Relaxed surfaces of NiTePd (P4/nmm)

Miller indices refer to the conventional cell with roughly a = 3.9 Å, c = 6.2 Å. A slab's termination, or an adsorbate's site, needn't be the most stable one. Unless it was free, the lattice is the bulk crystal's, which may come from another functional.

A (001) slab (6 Ni, 6 Pd and 6 Te atoms), relaxed in r2SCAN:
18
Lattice="4.0514 0 0 0 4.0514 0 0 0 30.1607" pbc="T T F"
Te 1.013 1.013 7.222
Pd 3.039 3.039 7.239
Ni 3.039 1.013 8.906
Ni 1.013 3.039 8.906
Te 3.039 3.039 10.546
Pd 1.013 1.013 10.652
Pd 3.039 3.039 13.324
Te 1.013 1.013 13.447
Ni 3.039 1.013 15.08
Ni 1.013 3.039 15.08
Te 3.039 3.039 16.713
Pd 1.013 1.013 16.837
Pd 3.039 3.039 19.509
Te 1.013 1.013 19.615
Ni 3.039 1.013 21.255
Ni 1.013 3.039 21.255
Pd 1.013 1.013 22.922
Te 3.039 3.039 22.939
